Relaxed structures: amorphous Ge22Se42S27Te9

A learned potential made each cell by melting and quenching, and DFT then relaxed it at 0 K.

A cell of the glass, with its volume free (22 Ge, 27 S, 42 Se and 9 Te atoms), relaxed in r2SCAN+rVV10:
100
Lattice="14.5796 0 0 0 14.5796 0 0 0 14.5796" pbc="T T T"
Ge 12.665 14.458 0.035
Se 8.853 5.371 0.225
Se 5.142 4.161 0.311
Ge 0.034 8.211 0.479
Se 2.464 1.367 0.582
Se 6.154 8.163 0.645
S 10.821 13.385 0.71
Se 8.247 1.892 0.774
Se 1.608 9.921 0.96
Te 8.592 7.727 1.108
Ge 0.835 14.338 1.235
Se 5.674 13.151 1.374
Se 13.525 1.055 1.878
Ge 8.051 3.983 1.953
S 5.852 4.337 2.385
Se 14.335 7.255 2.61
S 8.187 10.672 2.647
Te 4.98 0.624 2.761
S 1.882 13.123 2.792
Ge 5.308 8.309 2.878
Ge 1.658 8.661 2.984
Se 12.882 11.192 2.951
Se 3.349 7 3.068
Ge 6.298 11.737 3.164
S 12.648 3.986 3.282
S 4.587 10.338 3.453
Se 10.981 5.356 3.699
Ge 0.373 11.858 3.863
Se 9.138 3.933 4.076
S 10.362 8.49 4.25
Ge 8.251 9.203 4.334
S 6.775 7.527 4.379
S 11.151 0.206 4.478
S 1.201 4.833 4.847
S 4.519 13.879 4.791
Se 1.484 10.027 4.897
Ge 13.827 3.844 5.213
Ge 12.32 11.707 5.222
Se 6.514 13.001 5.18
Se 10.26 12.938 5.258
S 14.236 1.676 5.627
S 14.171 12.874 5.712
Te 6.239 2.851 6.019
Ge 12.167 1.138 6.277
Ge 10.361 9.024 6.442
Se 8.347 10.327 6.433
Te 4.306 5.666 6.609
Se 10.966 3.138 6.847
Se 2.145 4.445 6.896
Se 8.568 0.596 7.035
Se 3.504 8.123 6.979
Se 12.379 10.078 6.959
Se 12.758 4.657 7.158
Se 7.613 4.142 7.697
Se 10.165 7.068 7.764
Te 4.642 1.159 7.878
S 12.263 14.296 8.038
Se 4.836 9.002 8.694
Ge 10.092 14.377 8.686
Ge 8.07 2.072 8.814
Se 8.099 7.642 8.816
Te 9.309 11.956 9.259
Se 6.791 12.252 9.461
Te 0.164 1.871 9.573
Se 5.995 1.74 9.964
S 1.915 6.997 10.145
Se 2.36 2.888 10.204
Se 9.856 1.558 10.285
S 10.192 4.848 10.341
Se 5.331 5.444 10.344
Ge 4.093 7.494 10.379
Te 3.175 14.411 10.486
Se 13.19 7.286 10.578
Se 0.618 14.132 10.625
Ge 8.693 6.483 10.807
Se 11.78 10.631 10.886
Se 3.703 11.896 10.852
Ge 11.527 6.007 11.721
Ge 6.935 12.139 11.843
S 6.829 5.864 11.911
S 11.876 12.61 11.857
S 0.752 9.963 12.05
Ge 1.819 7.995 12.141
Ge 13.238 9.172 12.051
S 8.085 10.213 12.208
S 9.97 7.493 12.35
Se 2.204 3.902 12.444
S 4 8.405 12.436
S 4.855 12.119 12.717
Se 8.206 13.923 12.706
S 12.104 1.14 12.81
Ge 10.11 12.642 13.312
Se 12.654 4.69 13.371
Se 11.119 2.906 13.733
S 0.942 6.67 13.703
Se 0.873 2.637 13.79
S 9.282 10.628 13.818
S 14.425 13.125 14.205
Se 12.481 8.875 14.272
Te 5.842 1.743 14.44

A cell of the glass, with its volume free (22 Ge, 27 S, 42 Se and 9 Te atoms), relaxed in r2SCAN+rVV10:
100
Lattice="14.367 0 0 0 14.367 0 0 0 14.367" pbc="T T T"
Ge 12.195 8.078 0.16
S 2.302 2.822 0.48
S 5.941 4.87 0.662
Se 6.715 11.396 0.74
Se 12.765 2.202 0.903
Se 9.887 4.809 1.023
S 8.073 7.968 0.969
Ge 3.172 13.891 1.29
Se 3.989 1.765 1.451
S 3.555 9.603 1.497
S 1.69 10.379 1.478
Se 7.815 1.61 1.615
Se 14.198 5.303 1.624
Ge 0.639 1.905 1.668
Ge 7.758 4.007 1.652
Se 0.854 13.913 1.651
Te 2.017 6.672 1.951
Ge 7.968 9.905 2.096
Ge 9.568 6.837 2.179
Ge 5.097 11.009 2.447
Se 12.118 0.627 2.538
Se 11.645 7.941 2.455
Se 10.139 10.769 2.502
Se 9.082 12.882 2.917
Te 0.464 9.278 3.319
Se 4.19 13.013 3.267
Se 3.354 5.353 3.638
Se 7.061 5.225 3.657
Se 0.678 2.858 3.857
Se 6.489 9.816 3.969
Se 13.576 11.51 4.085
Ge 12.858 2.073 4.305
S 8.868 6.336 4.257
S 10.387 13.563 4.54
Se 11.216 3.779 4.557
Te 8.155 1.25 5.06
Te 5.762 2.564 5.369
S 0.288 6.324 5.416
S 11.299 8.89 5.545
Ge 2.53 6.375 5.63
Se 3.201 8.634 5.709
Ge 12.759 10.531 6.066
Se 9.788 12.159 6.217
S 12.809 1.192 6.361
Ge 11.166 2.702 6.663
S 3.068 11.845 6.805
Se 6.882 8.053 6.966
S 9.316 1.504 7.179
Se 11.55 7.411 7.174
Ge 13.93 7.495 7.19
Se 3.448 5.004 7.344
S 0.063 9.664 7.271
S 11.672 12.093 7.294
Te 5.403 0.701 7.4
Se 5.051 11.155 7.486
Ge 4.682 8.771 7.564
Se 2.907 1.103 7.818
Se 7.82 4.361 7.995
Se 11.72 4.348 8.277
Ge 2.413 13.239 8.426
S 0.18 13.101 8.524
Se 8.232 10.857 8.721
Te 8.047 6.707 8.818
S 0.52 2.569 9.18
Ge 2.55 6.19 9.187
Se 0.206 6.539 9.249
Se 8.671 13.116 9.543
Te 6.117 3.281 9.634
Se 3.819 8.149 9.682
Ge 12.756 2.913 9.841
S 11.633 0.997 10.074
S 9.2 9.539 10.086
S 3.431 12.549 10.306
Te 9.427 1.993 10.476
Ge 14.283 12.346 10.608
Ge 1.623 3.117 11.038
S 12.146 11.849 10.977
S 2.798 5.045 11.092
Se 0.906 10.283 11.22
Se 12.253 7.88 11.313
Se 6.187 10.752 11.353
Te 6.617 5.36 11.469
Se 3.463 1.707 11.602
Ge 7.673 12.641 11.657
Se 12.844 4.274 11.777
S 7.809 9.404 11.836
Ge 2.602 13.89 11.924
Ge 13.037 10.041 11.965
S 0.393 13.996 12.046
Se 6.648 0.165 12.639
S 0.115 3.122 12.706
S 9.545 2.696 12.764
Se 10.501 7.657 12.889
Se 5.645 3.657 13.24
Se 9.304 11.779 13.206
S 10.209 13.769 13.609
Se 3.629 12.628 13.678
Ge 8.573 0.946 13.774
Se 13.954 6.524 13.99
S 12.789 10.209 14.181

A cell of the glass, with its volume free (22 Ge, 27 S, 42 Se and 9 Te atoms), relaxed in r2SCAN+rVV10:
100
Lattice="14.5501 0 0 0 14.5501 0 0 0 14.5501" pbc="T T T"
Ge 8.717 4.158 0.075
Ge 2.867 10.027 0.539
S 11.266 11.106 0.778
Se 2.307 12.308 0.812
Se 10.022 14.409 0.808
S 7.511 11.306 0.91
Se 0 11.816 0.895
Se 6.441 1.664 1.406
Ge 9.475 12.222 1.499
Ge 10.793 6.64 1.781
Se 12.844 7.813 1.861
Se 13.618 4.268 1.962
S 9.351 8.321 2.008
Ge 11.248 9.494 2.335
Te 8.123 3.305 2.46
S 3.228 8.961 2.51
Te 0.042 0.582 2.64
S 13.89 12.854 2.756
S 0.887 3.603 3.099
Ge 6.927 11.537 3.072
S 5.227 12.988 3.202
S 10.255 5.372 3.543
Ge 12.039 4.043 3.736
Se 9.137 11.958 3.852
Se 2.353 10.302 4.001
Se 11.035 1.978 4.205
Se 1.897 14.473 4.389
S 6.084 10.004 4.456
Se 11.527 10.35 4.535
Ge 4.365 11.446 4.607
Se 3.562 6.162 4.738
Te 3.185 1.988 4.911
S 7.543 6.982 4.969
Ge 0.625 4.579 5.136
S 13.606 9.587 5.087
Se 1.353 6.821 5.16
Se 8.219 14.539 5.5
S 12.996 4.756 5.635
Se 12.148 13.525 5.794
S 6.526 5.535 5.922
Te 12.676 1.42 6.126
Te 8.014 2.43 6.08
Se 9.178 7.631 6.42
Se 4.09 12.722 6.618
Se 1.745 3.159 6.673
Ge 4.627 6.481 6.826
S 13.332 8.875 6.93
Ge 10.051 13.83 6.913
Te 9.843 5.459 7.436
Se 2.014 11.936 7.516
Se 4.544 8.713 7.588
Te 5.829 2.515 7.744
Se 9.405 11.682 7.76
Se 13.274 10.808 8.122
Se 10.589 0.806 8.657
S 3.879 5.523 8.713
Te 6.277 11.7 8.973
Se 13.956 6.12 9.159
Se 3.256 0.368 9.327
Se 7.98 5.709 9.275
Se 12.805 4.095 9.352
Se 10.539 8.392 9.541
Ge 4.037 7.577 9.63
Ge 2.693 12.645 9.72
Te 7.265 3.408 9.929
S 14.024 0.763 10.098
Ge 12.097 10.11 10.071
Ge 9.419 12.343 10.06
Se 8.904 0.1 10.196
S 4.332 11.311 10.405
Se 1.91 3.681 10.65
S 2.118 8.332 10.555
Ge 14.232 2.87 10.843
S 7.787 11.069 10.849
Se 5.995 7.9 10.922
S 11.392 11.989 11.064
Ge 13.147 7.085 11.215
Se 0.896 12.05 11.168
Ge 2.908 1.632 11.309
Se 10.787 6.998 11.437
S 13.576 9.259 11.504
Ge 0.161 14.172 11.888
S 4.794 2.055 12.448
Ge 1.795 7.519 12.646
Se 11.922 1.419 12.904
Se 14.451 6.078 12.925
Se 7.008 13.829 12.866
S 1.755 0.731 12.978
S 13.434 2.993 12.962
S 8.8 2.456 13.17
Ge 5.22 7.895 13.159
Se 7.141 5.301 13.285
Se 4.839 14.544 13.32
Se 3.561 6.242 13.519
Se 13.101 14.032 13.628
Se 4.78 10.141 13.72
S 1.109 9.123 14.053
S 7.019 7.294 14.314
Ge 8.017 0.755 14.435
Se 10.87 5.221 14.445

A cell of the glass, with its volume free (22 Ge, 27 S, 42 Se and 9 Te atoms), relaxed in r2SCAN+rVV10:
100
Lattice="14.4817 0 0 0 14.4817 0 0 0 14.4817" pbc="T T T"
Se 12.719 4.254 0.287
S 11.635 2.318 0.7
Se 1.352 2.873 1.31
Se 9.471 6.807 1.273
Se 12.585 8.529 1.39
Ge 2.396 8.792 1.615
S 8.211 3.415 1.804
Se 5.683 6.292 1.779
S 6.921 13.755 1.753
Se 1.902 6.497 1.868
Te 3.868 2.564 2.128
Ge 7.832 5.546 2.412
Se 11.658 10.526 2.423
Se 12.878 4.958 2.503
Ge 11.429 6.869 2.617
S 4.315 9.457 2.572
S 1.051 10.309 2.591
S 8.391 13.059 2.939
Te 10.042 0.564 2.995
S 7.104 2.394 3.194
S 9.732 9.978 3.289
Se 3.732 13.095 3.505
Ge 2.943 10.868 3.642
Se 12.048 13.775 3.617
Te 1.514 14.372 3.597
Ge 1.918 6.17 4.221
Se 1.807 3.805 4.293
Te 10.76 3.164 4.571
S 7.755 5.679 4.642
S 11.333 7.05 4.844
S 3.835 6.965 5.075
Te 13.459 1.414 5.159
Ge 7.374 3.548 5.153
Ge 10.495 9.108 5.209
Se 0.385 7.409 5.543
S 2.737 10.545 5.841
Se 0.487 13.844 5.854
Se 5.169 3.355 6.022
S 12.067 10.454 6.104
Se 0.468 3.343 6.232
Ge 2.47 8.349 6.175
Se 7.154 14.455 6.153
Se 10.824 12.272 6.34
Se 9.15 2.741 6.516
S 8.75 9.018 6.614
Te 5.966 12.268 6.652
Ge 5.709 1.455 7.34
S 3.707 0.646 7.888
Se 6.313 6.08 7.995
Se 9.981 5.937 8.204
Se 11.984 0.491 8.293
Se 9.575 12.062 8.329
S 4.73 9.373 8.378
Se 2.822 8.23 8.514
Ge 9.63 8.238 8.527
Se 14.248 3.12 9.085
Se 11.703 9.217 9.142
Se 6.992 2.232 9.191
S 2.244 12.344 9.175
Se 6.216 12.449 9.172
Ge 4.131 13.523 9.417
Ge 6.068 7.914 9.46
Ge 5.997 4.353 9.601
Se 3.639 4.405 9.701
Ge 11.006 13.347 9.713
Ge 12.363 2.071 10.013
Ge 11.386 5.456 10.058
Te 14.003 5.497 10.053
Se 8.067 8.944 10.182
S 10.584 3.383 10.315
Se 12.931 12.308 10.669
S 3.54 2.49 10.786
Se 2.407 10.956 10.884
S 9.563 14.334 11.126
S 4.767 7.807 11.269
S 14.023 8.31 11.388
Ge 11.761 8.532 11.421
Se 7.034 4.706 11.727
Se 4.286 14.211 11.706
S 10.762 6.603 11.896
S 12.974 1.225 11.977
Ge 5.412 6.154 12.626
Ge 2.884 12.535 12.608
Ge 10.997 0.509 12.706
Ge 12.272 11.655 12.836
S 10.813 9.945 12.859
Ge 3.545 3.07 12.966
S 3.503 5.252 13.366
Te 0.4 7.187 13.367
Se 1.398 2.231 13.539
Se 6.406 11.339 13.589
Se 2.418 8.784 13.699
S 10.044 2.168 13.909
Se 14.236 11.05 13.998
Te 0.814 13.392 13.976
Se 7.302 13.469 14.071
Se 4.2 11.497 14.328
Se 11.317 13.276 14.281
Se 4.957 1.821 14.426
Se 6.272 7.519 14.37

A cell of the glass, with its volume free (22 Ge, 27 S, 42 Se and 9 Te atoms), relaxed in r2SCAN+rVV10:
100
Lattice="14.5264 0 0 0 14.5264 0 0 0 14.5264" pbc="T T T"
Ge 7.656 0.102 0.09
Se 2.601 14.362 0.06
S 12.996 14.277 0.191
Se 3.834 9.679 0.783
Se 10.758 2.614 0.942
Se 9.779 8.065 0.861
S 9.418 13.659 1.088
S 11.561 11.066 1.427
S 4.715 6.281 1.747
S 7.029 1.424 1.798
Se 3.321 2.604 1.857
S 0.41 4.596 1.969
Ge 13.053 5.779 2.029
Te 1.596 12.235 2.245
Ge 11.398 9.002 2.309
Se 13.592 14.121 2.35
Se 13.566 8.08 2.379
Ge 8.469 0.082 2.874
Ge 3.593 4.706 2.888
Ge 8.639 8.118 2.929
S 6.752 9.338 2.911
Se 2.846 10.026 2.858
Ge 12.395 12.145 3.141
S 8.089 6.009 3.336
Se 11.405 4.967 3.597
Ge 5.914 6.359 3.641
Se 1.467 5.21 3.848
Se 7.366 12.74 3.825
S 10.275 8.919 4.247
S 13.668 10.799 4.425
Te 9.956 1.346 4.563
Se 8.136 3.092 4.67
S 4.963 4.655 4.686
Se 5.756 8.474 4.704
S 11.072 12.778 4.841
Te 2.07 13.512 4.824
Se 4.819 1.058 5.211
Ge 6.216 13.699 5.644
Se 14.347 14.255 5.737
Te 12.25 5.556 5.903
Ge 12.995 12.264 5.991
S 5.313 11.708 6.087
Se 1.821 10.75 6.227
Ge 6.677 2.101 6.305
Se 12.584 3.075 6.653
Se 7.894 5.268 7.011
Se 2.733 5.475 7.045
S 7.529 0.208 7.168
S 11.355 0.158 7.54
Se 0.942 8.978 7.611
Ge 3.618 11.647 7.553
Se 4.386 6.926 7.808
Se 6.167 3.767 7.9
S 8.976 11.739 7.96
Se 12.645 11.26 8.103
Se 3.26 13.829 8.357
S 1.412 2.507 8.48
Se 7.893 7.03 8.52
Ge 10.856 12.768 8.614
Ge 13.821 3.24 8.695
Ge 2.903 8.501 8.771
Ge 1.932 4.595 9.084
S 4.299 10.212 9.111
Se 9.381 2.679 9.179
Se 14.258 5.443 9.442
Ge 11.126 1.062 9.586
S 10.539 4.524 9.611
Te 7.324 12.406 9.583
Ge 8.823 5.793 10.343
Se 13.02 2.003 10.56
S 3.512 4.607 10.661
S 1.844 7.923 10.674
Ge 2.833 13.644 10.682
S 10.693 13.645 10.662
Se 11.045 8.501 10.87
Se 7.51 10.31 10.965
Se 4.055 1.07 11.214
Se 7.111 4.376 11.203
S 0.707 13.772 11.407
Ge 3.237 6.544 11.749
S 3.347 11.816 11.885
Se 9.232 7.398 12.03
Se 5.274 7.736 11.999
Se 8.28 1.194 12.63
S 12.302 8.905 12.616
S 8.746 10.898 12.706
Se 0.829 2.986 12.854
Te 13.727 6.976 12.932
Ge 2.713 1.733 13.103
Ge 1.689 12.716 13.135
Te 6.529 5.862 13.191
Te 9.322 3.362 13.513
S 2.388 6.086 13.756
Se 6.08 12.966 13.906
Se 12.287 5.354 14.312
Se 4.506 2.786 14.369
Te 1.724 8.415 14.388
Se 7.299 11.024 14.353
Se 0.409 11.183 14.379
Se 12.932 1.938 14.519

A cell of the glass, with its volume free (22 Ge, 27 S, 42 Se and 9 Te atoms), relaxed in r2SCAN+rVV10:
100
Lattice="14.2965 0 0 0 14.2965 0 0 0 14.2965" pbc="T T T"
Te 8.594 1.054 0.025
S 2.913 8.805 0.301
Se 1.411 12.235 0.318
Se 6.083 0.335 0.362
Ge 3.43 10.954 0.465
Ge 13.454 6.604 0.731
Se 13.587 2.097 0.854
S 11.528 5.436 0.911
S 9.961 8.935 0.98
S 7.534 11.244 0.977
Se 3.353 5.59 1.166
S 13.41 8.769 1.285
S 2.114 13.969 1.521
Se 8.595 2.722 1.98
Ge 12.837 4.033 2.078
Se 7.189 6.061 2.109
Ge 3.763 7.732 2.083
S 0.283 5.453 2.277
Se 6.119 8.198 2.343
S 4.367 11.387 2.454
Se 10.815 13.999 2.876
Se 5.22 2.765 3.168
Se 2.889 3.066 3.307
Ge 2.672 12.683 3.257
Ge 8.845 0.894 3.489
Se 6.921 13.78 3.581
Se 8.939 6.222 3.755
Se 0.803 11.346 3.845
S 2.405 7.691 3.864
S 11.785 3.535 3.99
Te 11.487 9.751 4.191
S 0.164 1.007 4.638
Ge 2.324 1.544 5.035
Ge 1.979 9.615 4.967
Se 7.951 12.199 4.958
Se 11.629 13.344 5.01
Se 3.64 13.865 5.045
S 5.821 3.564 5.13
S 5.384 5.565 5.068
Te 13.113 7.776 5.104
Ge 13.358 2.788 5.393
S 9.003 1.835 5.509
Ge 7.405 6.409 5.524
S 0.377 4.564 5.683
S 3.85 10.229 6.047
S 7.043 8.527 6.139
Ge 10.627 0.655 6.456
S 0.454 8.923 6.471
Se 10.716 10.51 6.515
Ge 7.682 13.153 7.143
S 6.156 0.493 7.233
S 2.729 2.155 7.172
Se 12.141 2.28 7.384
Ge 1.647 4.1 7.477
S 7.984 5.582 7.533
Se 2.848 6.164 7.452
Se 10.734 8.32 7.514
Ge 7.416 7.663 8.167
Te 3.082 10.497 8.312
Te 13.48 12.302 8.271
Se 9.685 13.783 8.283
Se 6.649 11.606 8.652
Se 2.885 12.975 8.675
Ge 5.217 13.503 8.842
Te 12.905 6.065 9.027
Ge 4.271 5.926 9.331
Se 9.216 8.774 9.254
Se 5.312 3.811 9.527
Te 13.633 0.4 9.556
Te 0.174 3.919 9.633
S 0.034 7.856 9.74
Se 5.602 7.851 9.665
Se 11.888 11.333 10.018
S 10.494 2.171 10.694
Se 5.617 0.544 10.814
Se 8.609 3.319 10.808
Se 9.227 5.582 10.849
Se 2.286 2.16 11.317
Se 3.061 5.971 11.379
Ge 3.987 3.802 11.528
Se 0.286 13.684 11.745
Ge 13.886 8.114 11.895
Ge 13.321 11.696 11.875
Se 3.638 0.328 12.014
S 9.002 10.821 11.951
Se 8.246 12.895 12.079
Se 0.829 10.13 12.163
S 11.694 8.344 12.272
Se 11.276 1.364 12.587
Se 4.731 11.419 12.786
Se 13.111 2.86 13.026
S 7.185 8.095 13.031
S 0.269 6.354 13.1
Te 8.512 6.119 13.308
Se 5.217 3.37 13.556
Ge 6.561 12.532 13.754
Ge 8.434 9.777 13.876
Se 12.048 11.804 13.9
Se 5.365 5.632 14.107
Ge 11.809 9.479 14.191
